Relaxed structures from a DFT study of Mn at the Σ5 (310)[001] symmetric tilt grain boundary in fcc Rh

They can include metastable forms and reference structures, such as a clean host or a free molecule. Learned potentials proposed many of the starting structures, and made any amorphous part.

A periodic cell (MnRh151, net moment 2.9 μB), relaxed in r2SCAN with the first 24 atoms held:
152
Lattice="7.6012 6.0093 0 -7.6012 6.0093 0 0 0 23.541" pbc="T T T"
Rh -1.9 2.79 0.584
Rh 1.9 2.79 0.584
Rh -1.9 8.799 0.584
Rh 1.9 8.799 0.584
Rh 0 0.885 0.99
Rh -3.801 6.894 0.99
Rh 0 6.894 0.99
Rh 3.801 6.894 0.99
Rh -5.701 5.105 1.767
Rh -1.9 5.105 1.767
Rh 1.9 5.105 1.767
Rh 5.701 5.105 1.767
Rh -1.9 2.1 21.774
Rh 1.9 2.1 21.774
Rh -1.9 8.109 21.774
Rh 1.9 8.109 21.774
Rh -3.8 3.89 22.551
Rh 0 3.889 22.551
Rh 3.8 3.89 22.551
Rh 0 9.899 22.551
Rh -5.701 5.795 22.957
Rh -1.9 5.795 22.957
Rh 1.9 5.794 22.957
Rh 5.701 5.795 22.957
Rh -3.801 3.295 2.267
Rh 0 3.296 2.264
Rh 3.801 3.296 2.265
Rh 0 9.305 2.264
Rh -5.698 7.508 2.852
Rh -1.901 7.508 2.852
Rh 1.901 7.508 2.853
Rh 5.703 7.508 2.853
Rh -3.801 5.69 3.483
Rh -0.002 5.691 3.482
Rh 3.8 5.691 3.486
Rh 0 11.7 3.481
Rh -1.899 3.885 4.109
Rh 1.9 3.885 4.109
Rh -1.901 9.895 4.109
Rh 1.898 9.894 4.108
Rh 0.004 2.089 4.683
Rh -3.801 8.096 4.688
Rh -0.004 8.098 4.683
Rh 3.8 8.097 4.683
Rh -5.701 6.304 5.263
Rh -1.902 6.305 5.263
Rh 1.894 6.307 5.263
Rh 5.706 6.307 5.262
Rh -3.802 4.492 5.884
Rh 0.001 4.491 5.885
Rh 3.799 4.498 5.875
Rh -0.004 10.501 5.885
Rh -1.9 2.68 6.5
Rh 1.903 2.682 6.51
Rh -1.909 8.692 6.511
Rh 1.896 8.69 6.5
Rh -0.004 0.89 7.077
Rh -3.804 6.904 7.094
Rh -0.002 6.899 7.076
Rh 3.797 6.899 7.084
Rh -5.702 5.102 7.656
Rh -1.906 5.103 7.657
Rh 1.903 5.098 7.657
Rh 5.691 5.099 7.656
Rh -3.803 3.277 8.277
Rh -0.001 3.295 8.283
Rh 3.797 3.292 8.318
Rh -0.005 9.304 8.283
Rh -5.693 7.485 8.926
Rh -1.917 7.485 8.928
Rh 1.895 7.482 8.912
Rh 5.698 7.483 8.911
Rh -3.804 5.673 9.492
Rh -0.007 5.701 9.487
Rh 3.798 5.683 9.51
Rh 0 11.71 9.486
Rh -1.906 3.878 9.987
Rh 1.881 3.888 10.003
Rh -1.888 9.898 10.003
Rh 1.9 9.887 9.988
Rh 0.004 2.095 10.778
Rh -0.007 8.104 10.778
Rh 3.799 8.109 10.789
Mn -3.805 8.062 10.946
Rh -5.726 6.178 11.185
Rh -1.883 6.179 11.184
Rh 1.887 6.21 11.188
Rh 5.708 6.211 11.188
Rh -1.9 3.236 12.351
Rh 1.857 3.252 12.358
Rh 1.893 9.245 12.351
Rh -1.865 9.261 12.357
Rh -3.807 5.143 12.755
Rh -0.011 5.149 12.792
Rh 3.794 5.132 12.754
Rh -0.001 11.158 12.791
Rh -5.703 6.933 13.527
Rh -1.906 6.934 13.526
Rh 1.896 6.929 13.536
Rh 5.696 6.93 13.536
Rh -3.804 8.742 14.012
Rh 3.797 8.735 14.036
Rh -0.014 2.724 14.053
Rh 0.007 8.734 14.053
Rh -5.7 4.524 14.626
Rh -1.91 4.525 14.626
Rh 1.898 4.523 14.631
Rh 5.695 4.523 14.63
Rh -3.803 6.341 15.248
Rh -0.001 0.327 15.255
Rh -0.005 6.336 15.255
Rh 3.798 6.334 15.253
Rh -1.904 2.13 15.884
Rh 1.903 2.131 15.877
Rh -1.905 8.141 15.877
Rh 1.901 8.14 15.884
Rh -3.803 3.924 16.458
Rh -0.002 3.925 16.459
Rh 3.798 3.926 16.458
Rh -0.001 9.934 16.46
Rh -5.702 5.716 17.033
Rh -1.906 5.716 17.033
Rh 1.897 5.715 17.037
Rh 5.699 5.715 17.037
Rh -0.001 1.514 17.657
Rh -3.803 7.523 17.655
Rh -0.004 7.523 17.657
Rh 3.798 7.522 17.657
Rh -1.901 3.321 18.28
Rh 1.899 3.321 18.278
Rh -1.901 9.33 18.278
Rh 1.899 9.33 18.28
Rh -3.803 5.11 18.855
Rh -0.004 5.111 18.857
Rh 3.798 5.111 18.856
Rh -0.002 11.12 18.857
Rh -5.704 6.905 19.43
Rh -1.905 6.904 19.43
Rh 1.895 6.904 19.431
Rh 5.699 6.905 19.431
Rh -0.002 2.699 20.06
Rh -3.802 8.708 20.059
Rh -0.002 8.708 20.061
Rh 3.799 8.708 20.06
Rh -5.701 4.512 20.689
Rh -1.901 4.512 20.688
Rh 1.9 4.511 20.688
Rh 5.701 4.512 20.688
Rh 0 0.298 21.275
Rh -3.801 6.307 21.274
Rh -0.001 6.307 21.275
Rh 3.8 6.306 21.272

A slab (MnRh151, net moment 0.5 μB), relaxed in r2SCAN with the first 24 atoms held:
152
Lattice="7.6012 6.0093 0 -7.6012 6.0093 0 0 0 35.29" pbc="T T F"
Rh -1.902 2.07 15.888
Rh 1.899 2.069 15.888
Rh -1.902 8.079 15.888
Rh 1.899 8.079 15.888
Rh -3.802 3.863 16.633
Rh -0.002 3.863 16.633
Rh 3.799 3.863 16.633
Rh -0.002 9.872 16.633
Rh -5.702 5.768 17.058
Rh -1.902 5.768 17.058
Rh 1.899 5.768 17.058
Rh 5.699 5.768 17.058
Rh -1.902 2.848 18.229
Rh 1.899 2.848 18.229
Rh -1.902 8.857 18.229
Rh 1.899 8.857 18.229
Rh -0.002 0.94 18.611
Rh -3.802 6.949 18.611
Rh -0.002 6.949 18.611
Rh 3.799 6.949 18.611
Rh -5.702 5.164 19.42
Rh -1.902 5.164 19.42
Rh 1.899 5.164 19.42
Rh 5.699 5.164 19.42
Rh -1.906 3.29 6.494
Rh 1.895 3.29 6.494
Rh -1.905 9.3 6.494
Rh 1.895 9.3 6.494
Rh -3.805 5.056 7.042
Rh -0.005 5.056 7.042
Rh 3.796 5.056 7.042
Rh -0.005 11.066 7.042
Rh -5.705 6.869 7.573
Rh -1.905 6.869 7.573
Rh 1.896 6.869 7.573
Rh 5.697 6.869 7.573
Rh -0.005 2.651 8.119
Rh -3.806 8.66 8.119
Rh -0.005 8.66 8.119
Rh 3.795 8.66 8.119
Rh -1.906 4.493 8.758
Rh 1.895 4.493 8.758
Rh -1.906 10.502 8.758
Rh 1.895 10.502 8.758
Rh -0.004 0.301 9.365
Rh -3.805 6.311 9.365
Rh -0.004 6.311 9.365
Rh 3.797 6.311 9.365
Rh -1.904 2.076 9.946
Rh 1.897 2.076 9.946
Rh -1.904 8.086 9.946
Rh 1.897 8.086 9.946
Rh -3.805 3.881 10.555
Rh -0.004 3.881 10.555
Rh 3.797 3.881 10.555
Rh -0.004 9.891 10.555
Rh -5.704 5.674 11.141
Rh -1.903 5.674 11.141
Rh 1.897 5.674 11.141
Rh 5.698 5.674 11.141
Rh -0.003 1.471 11.761
Rh -3.804 7.481 11.761
Rh -0.003 7.481 11.761
Rh 3.797 7.481 11.761
Rh -1.903 3.264 12.361
Rh 1.898 3.264 12.361
Rh -1.903 9.273 12.361
Rh 1.898 9.273 12.361
Rh -3.803 5.068 12.95
Rh -0.003 5.068 12.95
Rh 3.798 5.068 12.95
Rh -0.003 11.077 12.95
Rh -5.704 6.868 13.543
Rh -1.904 6.868 13.543
Rh 1.897 6.868 13.543
Rh 5.697 6.868 13.543
Rh -0.003 2.662 14.161
Rh -3.804 8.671 14.161
Rh -0.003 8.671 14.161
Rh 3.798 8.671 14.161
Rh -1.902 4.473 14.779
Rh 1.899 4.473 14.779
Rh -1.902 10.483 14.779
Rh 1.899 10.483 14.779
Rh -0.001 0.261 15.371
Rh -3.802 6.27 15.371
Rh -0.001 6.271 15.372
Rh 3.799 6.271 15.371
Rh -3.802 3.355 19.916
Rh 0 3.356 19.916
Rh 3.799 3.356 19.917
Rh -0.001 9.365 19.916
Rh -1.902 1.559 20.496
Rh 1.9 1.559 20.493
Rh -1.902 7.568 20.497
Rh 1.898 7.568 20.494
Rh -3.803 5.758 21.128
Rh -0.003 5.758 21.128
Rh 3.796 5.758 21.128
Rh -0.001 11.768 21.128
Rh 1.898 3.948 21.748
Rh -1.903 3.953 21.75
Rh -1.903 9.963 21.749
Rh 1.895 9.958 21.748
Rh -0.002 2.151 22.33
Rh -3.803 8.16 22.336
Rh -0.003 8.159 22.336
Rh 3.798 8.161 22.33
Rh -5.708 6.359 22.917
Rh -1.903 6.363 22.932
Rh 1.903 6.359 22.917
Rh 5.698 6.36 22.927
Rh -3.802 4.565 23.525
Rh -0.005 4.565 23.525
Rh 3.796 4.563 23.528
Rh -0.002 10.574 23.529
Rh -1.904 2.751 24.138
Rh 1.897 2.761 24.146
Rh -1.904 8.762 24.149
Rh 1.896 8.77 24.146
Rh -0.001 0.964 24.729
Rh -3.808 6.971 24.732
Rh -0.001 6.971 24.732
Rh 3.793 6.973 24.73
Rh -5.696 5.176 25.334
Rh -1.905 5.176 25.347
Rh 1.888 5.176 25.333
Rh 5.697 5.162 25.341
Rh -3.809 3.394 25.92
Rh -0.001 3.395 25.921
Rh 3.803 3.387 25.927
Rh -0.01 9.397 25.927
Rh -1.905 1.579 26.521
Rh 1.904 1.579 26.528
Mn -1.906 7.576 26.525
Rh 1.887 7.588 26.529
Rh 3.798 5.745 27.162
Rh -3.796 5.751 27.167
Rh -0.015 5.752 27.165
Rh -0.007 11.755 27.161
Rh -1.905 3.956 27.703
Rh 1.905 3.956 27.716
Rh -1.906 9.954 27.713
Rh 1.887 9.966 27.716
Rh -0.003 2.14 28.241
Rh 3.795 8.149 28.241
Rh -3.79 8.151 28.231
Rh -0.022 8.151 28.23
Rh -5.71 6.378 28.798
Rh -1.905 6.406 28.785
Rh 1.898 6.378 28.798
Rh 5.697 6.396 28.803

A slab (MnRh152, net moment 1.2 μB), relaxed in r2SCAN with the first 24 atoms held:
153
Lattice="7.6012 6.0093 0 -7.6012 6.0093 0 0 0 35.29" pbc="T T F"
Rh -1.902 2.07 15.888
Rh 1.899 2.069 15.888
Rh -1.902 8.079 15.888
Rh 1.899 8.079 15.888
Rh -3.802 3.863 16.633
Rh -0.002 3.863 16.633
Rh 3.799 3.863 16.633
Rh -0.002 9.872 16.633
Rh -5.702 5.768 17.058
Rh -1.902 5.768 17.058
Rh 1.899 5.768 17.058
Rh 5.699 5.768 17.058
Rh -1.902 2.848 18.229
Rh 1.899 2.848 18.229
Rh -1.902 8.857 18.229
Rh 1.899 8.857 18.229
Rh -0.002 0.94 18.611
Rh -3.802 6.949 18.611
Rh -0.002 6.949 18.611
Rh 3.799 6.949 18.611
Rh -5.702 5.164 19.42
Rh -1.902 5.164 19.42
Rh 1.899 5.164 19.42
Rh 5.699 5.164 19.42
Mn -0.005 1.437 5.872
Rh -1.893 3.288 6.461
Rh 1.882 3.288 6.462
Rh -1.903 9.292 6.486
Rh 1.893 9.293 6.485
Rh -3.8 5.051 7.037
Rh -0.005 5.065 7.04
Rh 3.791 5.052 7.035
Rh -0.005 11.062 7.021
Rh -5.688 6.861 7.544
Rh 5.678 6.861 7.544
Rh -1.907 6.871 7.571
Rh 1.898 6.871 7.572
Rh -0.005 8.647 8.125
Rh -3.814 8.662 8.107
Rh 3.803 8.661 8.108
Rh -0.005 2.69 8.162
Rh -1.912 4.496 8.763
Rh 1.902 4.497 8.763
Rh -1.908 10.502 8.752
Rh 1.897 10.502 8.751
Rh -0.004 0.301 9.355
Rh -3.797 6.31 9.366
Rh -0.004 6.3 9.362
Rh 3.788 6.31 9.367
Rh -1.903 8.087 9.946
Rh 1.896 8.087 9.947
Rh -1.906 2.077 9.953
Rh 1.899 2.078 9.952
Rh -0.004 9.893 10.548
Rh -3.803 3.88 10.554
Rh -0.004 3.888 10.569
Rh 3.796 3.879 10.554
Rh -5.703 5.676 11.134
Rh -1.899 5.674 11.149
Rh 1.892 5.674 11.149
Rh 5.697 5.676 11.134
Rh -0.004 1.471 11.756
Rh -3.803 7.48 11.761
Rh -0.003 7.487 11.762
Rh 3.796 7.48 11.761
Rh -1.904 3.265 12.367
Rh 1.899 3.265 12.367
Rh -1.903 9.275 12.359
Rh 1.898 9.275 12.359
Rh -3.806 5.069 12.95
Rh -0.003 11.076 12.948
Rh -0.003 5.071 12.959
Rh 3.8 5.069 12.95
Rh -5.706 6.868 13.541
Rh -1.904 6.867 13.54
Rh 1.896 6.868 13.541
Rh 5.698 6.868 13.541
Rh -0.003 2.661 14.162
Rh -3.802 8.671 14.161
Rh -0.003 8.673 14.164
Rh 3.796 8.671 14.161
Rh -1.901 4.473 14.779
Rh 1.898 4.473 14.78
Rh -1.902 10.483 14.779
Rh 1.899 10.483 14.779
Rh -0.002 0.261 15.37
Rh -3.802 6.27 15.371
Rh -0.001 6.273 15.375
Rh 3.8 6.27 15.371
Rh -3.802 3.355 19.917
Rh -0.001 3.355 19.916
Rh 3.8 3.355 19.917
Rh -0.001 9.364 19.917
Rh -1.902 1.559 20.497
Rh 1.899 1.559 20.497
Rh -1.902 7.568 20.497
Rh 1.899 7.568 20.497
Rh -3.803 5.757 21.127
Rh -0.003 5.757 21.127
Rh 3.798 5.757 21.127
Rh -0.003 11.766 21.127
Rh -1.904 3.951 21.748
Rh 1.897 3.951 21.748
Rh -1.904 9.961 21.748
Rh 1.897 9.961 21.748
Rh -0.003 2.15 22.333
Rh -3.804 8.159 22.333
Rh -0.003 8.159 22.334
Rh 3.798 8.159 22.333
Rh -5.703 6.359 22.925
Rh -1.903 6.359 22.925
Rh 1.898 6.359 22.925
Rh 5.699 6.359 22.925
Rh -3.804 4.565 23.526
Rh -0.003 4.565 23.526
Rh 3.797 4.565 23.526
Rh -0.003 10.574 23.526
Rh -1.903 2.757 24.146
Rh 1.897 2.757 24.146
Rh -1.904 8.766 24.146
Rh 1.897 8.766 24.146
Rh -0.004 0.966 24.731
Rh -3.805 6.975 24.731
Rh -0.004 6.975 24.731
Rh 3.796 6.975 24.731
Rh -5.705 5.17 25.341
Rh -1.904 5.17 25.341
Rh 1.897 5.17 25.341
Rh 5.697 5.17 25.341
Rh -3.805 3.395 25.922
Rh -0.004 3.395 25.922
Rh 3.796 3.395 25.922
Rh -0.004 9.404 25.922
Rh -1.906 1.577 26.529
Rh 1.895 1.577 26.529
Rh -1.906 7.586 26.529
Rh 1.895 7.586 26.529
Rh -3.806 5.745 27.168
Rh -0.006 5.745 27.168
Rh 3.795 5.745 27.168
Rh -0.006 11.754 27.168
Rh -1.905 3.954 27.713
Rh 1.896 3.954 27.713
Rh -1.905 9.963 27.713
Rh 1.896 9.963 27.713
Rh -0.005 2.141 28.244
Rh -3.806 8.15 28.244
Rh -0.005 8.15 28.244
Rh 3.796 8.15 28.244
Rh -5.706 6.385 28.793
Rh -1.906 6.384 28.793
Rh 1.895 6.385 28.793
Rh 5.696 6.384 28.793

A slab (MnRh151, net moment 0.9 μB), relaxed in r2SCAN with the first 24 atoms held:
152
Lattice="7.6012 6.0093 0 -7.6012 6.0093 0 0 0 35.29" pbc="T T F"
Rh -1.902 2.07 15.888
Rh 1.899 2.069 15.888
Rh -1.902 8.079 15.888
Rh 1.899 8.079 15.888
Rh -3.802 3.863 16.633
Rh -0.002 3.863 16.633
Rh 3.799 3.863 16.633
Rh -0.002 9.872 16.633
Rh -5.702 5.768 17.058
Rh -1.902 5.768 17.058
Rh 1.899 5.768 17.058
Rh 5.699 5.768 17.058
Rh -1.902 2.848 18.229
Rh 1.899 2.848 18.229
Rh -1.902 8.857 18.229
Rh 1.899 8.857 18.229
Rh -0.002 0.94 18.611
Rh -3.802 6.949 18.611
Rh -0.002 6.949 18.611
Rh 3.799 6.949 18.611
Rh -5.702 5.164 19.42
Rh -1.902 5.164 19.42
Rh 1.899 5.164 19.42
Rh 5.699 5.164 19.42
Rh -1.906 3.29 6.494
Rh 1.895 3.291 6.494
Rh -1.906 9.3 6.494
Rh 1.895 9.3 6.494
Rh -3.805 5.056 7.042
Rh -0.005 5.056 7.042
Rh 3.796 5.056 7.042
Rh -0.005 11.066 7.042
Rh -5.705 6.869 7.572
Rh -1.905 6.869 7.573
Rh 1.896 6.869 7.572
Rh 5.697 6.869 7.573
Rh -0.005 2.651 8.119
Rh -3.806 8.66 8.119
Rh -0.005 8.66 8.119
Rh 3.795 8.66 8.119
Rh -1.906 4.493 8.758
Rh 1.895 4.493 8.758
Rh -1.906 10.502 8.758
Rh 1.895 10.502 8.758
Rh -0.004 0.301 9.365
Rh -3.804 6.311 9.365
Rh -0.004 6.311 9.364
Rh 3.797 6.311 9.365
Rh -1.904 2.076 9.946
Rh 1.897 2.076 9.946
Rh -1.904 8.086 9.946
Rh 1.897 8.086 9.946
Rh -3.805 3.881 10.555
Rh -0.004 3.881 10.555
Rh 3.797 3.881 10.555
Rh -0.004 9.891 10.555
Rh -5.704 5.674 11.141
Rh -1.903 5.674 11.141
Rh 1.897 5.674 11.141
Rh 5.698 5.674 11.141
Rh -0.003 1.471 11.761
Rh -3.804 7.481 11.761
Rh -0.003 7.481 11.761
Rh 3.797 7.481 11.761
Rh -1.902 3.264 12.361
Rh 1.898 3.264 12.361
Rh -1.903 9.273 12.361
Rh 1.898 9.273 12.361
Rh -3.803 5.068 12.95
Rh -0.003 5.068 12.95
Rh 3.798 5.068 12.95
Rh -0.003 11.077 12.95
Rh -5.704 6.868 13.543
Rh -1.904 6.868 13.543
Rh 1.897 6.868 13.543
Rh 5.697 6.868 13.543
Rh -0.003 2.662 14.161
Rh -3.803 8.671 14.161
Rh -0.003 8.671 14.161
Rh 3.798 8.671 14.161
Rh -1.902 4.473 14.779
Rh 1.899 4.473 14.779
Rh -1.902 10.483 14.778
Rh 1.899 10.482 14.779
Rh -0.001 0.261 15.372
Rh -3.802 6.271 15.371
Rh -0.001 6.271 15.372
Rh 3.799 6.27 15.371
Rh -3.802 3.356 19.916
Rh -0.001 3.356 19.915
Rh 3.799 3.354 19.917
Rh 0 9.364 19.917
Rh -1.902 1.56 20.496
Rh 1.898 1.559 20.496
Rh -1.902 7.571 20.496
Rh 1.899 7.568 20.496
Rh -3.802 5.758 21.125
Rh -0.004 5.758 21.125
Rh 3.799 5.756 21.127
Rh -0.004 11.766 21.126
Rh -1.904 3.952 21.747
Rh 1.896 3.951 21.747
Rh 1.898 9.96 21.747
Rh -1.904 9.96 21.761
Rh -0.001 2.152 22.332
Rh -3.804 8.16 22.332
Rh -0.002 8.161 22.331
Rh 3.796 8.161 22.332
Rh -5.7 6.363 22.92
Rh -1.903 6.36 22.924
Rh 1.894 6.363 22.92
Rh 5.698 6.363 22.923
Rh -3.803 4.566 23.526
Rh -0.003 4.567 23.527
Rh 3.792 4.568 23.532
Rh 0.003 10.578 23.531
Rh -1.903 2.759 24.143
Rh 1.901 2.755 24.148
Rh -1.903 8.773 24.134
Rh 1.893 8.765 24.148
Rh 0 0.968 24.727
Rh -3.798 6.974 24.735
Rh -0.011 6.974 24.736
Rh 3.793 6.977 24.727
Rh -5.707 5.173 25.325
Rh -1.904 5.179 25.349
Rh 1.9 5.173 25.325
Rh 5.697 5.168 25.339
Rh -3.802 3.399 25.923
Rh -0.007 3.399 25.923
Rh 3.796 3.389 25.93
Rh -0.004 9.399 25.929
Rh -1.905 1.554 26.517
Rh 1.899 1.577 26.527
Rh -1.905 7.595 26.543
Rh 1.891 7.587 26.528
Rh -3.79 5.749 27.183
Rh -0.023 5.75 27.184
Rh 3.791 5.742 27.162
Rh -0.001 11.75 27.162
Rh -1.905 3.931 27.681
Rh 1.873 3.965 27.712
Rh -1.904 9.957 27.713
Rh 1.918 9.973 27.712
Rh -0.003 2.132 28.239
Rh 3.794 8.142 28.239
Rh -3.82 8.163 28.258
Rh 0.008 8.164 28.259
Rh -5.701 6.384 28.793
Rh 1.89 6.385 28.793
Rh 5.696 6.381 28.791
Mn -1.907 6.365 28.875

A slab (MnRh151, net moment 0.4 μB), relaxed in r2SCAN with the first 24 atoms held:
152
Lattice="7.6012 6.0093 0 -7.6012 6.0093 0 0 0 35.29" pbc="T T F"
Rh -1.902 2.07 15.888
Rh 1.899 2.069 15.888
Rh -1.902 8.079 15.888
Rh 1.899 8.079 15.888
Rh -3.802 3.863 16.633
Rh -0.002 3.863 16.633
Rh 3.799 3.863 16.633
Rh -0.002 9.872 16.633
Rh -5.702 5.768 17.058
Rh -1.902 5.768 17.058
Rh 1.899 5.768 17.058
Rh 5.699 5.768 17.058
Rh -1.902 2.848 18.229
Rh 1.899 2.848 18.229
Rh -1.902 8.857 18.229
Rh 1.899 8.857 18.229
Rh -0.002 0.94 18.611
Rh -3.802 6.949 18.611
Rh -0.002 6.949 18.611
Rh 3.799 6.949 18.611
Rh -5.702 5.164 19.42
Rh -1.902 5.164 19.42
Rh 1.899 5.164 19.42
Rh 5.699 5.164 19.42
Rh -1.906 3.29 6.494
Rh 1.895 3.29 6.494
Rh -1.906 9.3 6.494
Rh 1.895 9.3 6.494
Rh -3.805 5.056 7.042
Rh -0.005 5.056 7.042
Rh 3.796 5.056 7.042
Rh -0.005 11.065 7.042
Rh -5.705 6.869 7.573
Rh -1.905 6.869 7.573
Rh 1.896 6.869 7.573
Rh 5.697 6.869 7.573
Rh -0.005 2.651 8.119
Rh -3.806 8.66 8.119
Rh -0.006 8.66 8.119
Rh 3.795 8.66 8.119
Rh -1.906 4.493 8.758
Rh 1.895 4.493 8.758
Rh -1.906 10.502 8.758
Rh 1.895 10.502 8.758
Rh -0.004 0.301 9.365
Rh -3.805 6.311 9.365
Rh -0.004 6.311 9.365
Rh 3.797 6.311 9.365
Rh -1.904 2.076 9.946
Rh 1.897 2.076 9.946
Rh -1.904 8.085 9.946
Rh 1.897 8.085 9.946
Rh -3.805 3.881 10.555
Rh -0.004 3.881 10.555
Rh 3.797 3.881 10.555
Rh -0.004 9.89 10.555
Rh -5.704 5.674 11.141
Rh -1.903 5.673 11.141
Rh 1.897 5.673 11.141
Rh 5.698 5.674 11.141
Rh -0.003 1.471 11.761
Rh -3.804 7.48 11.761
Rh -0.003 7.48 11.761
Rh 3.797 7.481 11.761
Rh -1.903 3.263 12.361
Rh 1.898 3.263 12.361
Rh -1.902 9.273 12.361
Rh 1.898 9.273 12.361
Rh -3.804 5.067 12.95
Rh -0.003 5.067 12.95
Rh 3.798 5.067 12.95
Rh -0.003 11.077 12.95
Rh -5.704 6.868 13.543
Rh -1.904 6.868 13.543
Rh 1.897 6.868 13.543
Rh 5.697 6.868 13.543
Rh -0.003 2.662 14.161
Rh -3.804 8.671 14.161
Rh -0.003 8.671 14.161
Rh 3.798 8.671 14.161
Rh -1.902 4.473 14.779
Rh 1.899 4.473 14.779
Rh -1.902 10.482 14.779
Rh 1.899 10.482 14.779
Rh -0.001 0.261 15.372
Rh -3.802 6.27 15.371
Rh -0.001 6.271 15.372
Rh 3.799 6.27 15.371
Rh -3.802 3.356 19.916
Rh -0.001 3.356 19.914
Rh 3.8 3.357 19.916
Rh -0.001 9.365 19.915
Rh -1.902 1.558 20.497
Rh 1.901 1.559 20.496
Rh -1.903 7.569 20.497
Rh 1.898 7.567 20.496
Rh -3.804 5.757 21.126
Rh -0.004 5.756 21.126
Rh 3.798 5.757 21.135
Rh -0.002 11.765 21.126
Rh -1.903 3.951 21.747
Rh 1.897 3.951 21.749
Rh -1.904 9.96 21.749
Rh 1.897 9.961 21.747
Rh 0.001 2.153 22.327
Rh -3.804 8.159 22.337
Rh -0.007 8.163 22.328
Rh 3.797 8.161 22.33
Rh -5.702 6.36 22.925
Rh -1.904 6.36 22.926
Rh 1.891 6.361 22.928
Rh 5.705 6.362 22.928
Rh -3.804 4.566 23.525
Rh -0.002 4.561 23.527
Rh 3.797 4.57 23.52
Rh -0.005 10.571 23.528
Rh -1.902 2.759 24.14
Rh 1.896 8.768 24.14
Rh 1.903 2.755 24.152
Rh -1.91 8.764 24.152
Rh -0.008 0.967 24.713
Rh -3.805 6.979 24.747
Rh 0.001 6.976 24.714
Rh 3.796 6.975 24.731
Rh -5.7 5.173 25.338
Rh -1.909 5.173 25.338
Rh 1.898 5.166 25.341
Rh 5.696 5.166 25.341
Rh -3.804 3.38 25.915
Rh -0.005 3.394 25.921
Rh 3.796 3.381 25.95
Rh -0.004 9.403 25.921
Rh -1.903 1.572 26.519
Rh 1.902 1.574 26.549
Rh 1.893 7.581 26.519
Rh -1.914 7.584 26.55
Rh -0.016 5.76 27.149
Rh 0.003 11.768 27.149
Rh -3.805 5.736 27.16
Rh 3.796 5.733 27.174
Rh -1.912 3.948 27.706
Rh 1.867 3.971 27.71
Rh -1.877 9.979 27.71
Rh 1.903 9.958 27.707
Rh -0.003 2.137 28.241
Rh -0.005 8.147 28.241
Rh 3.795 8.144 28.239
Mn -3.807 8.191 28.363
Rh -5.717 6.36 28.806
Rh -1.894 6.363 28.808
Rh 1.885 6.399 28.798
Rh 5.707 6.4 28.799
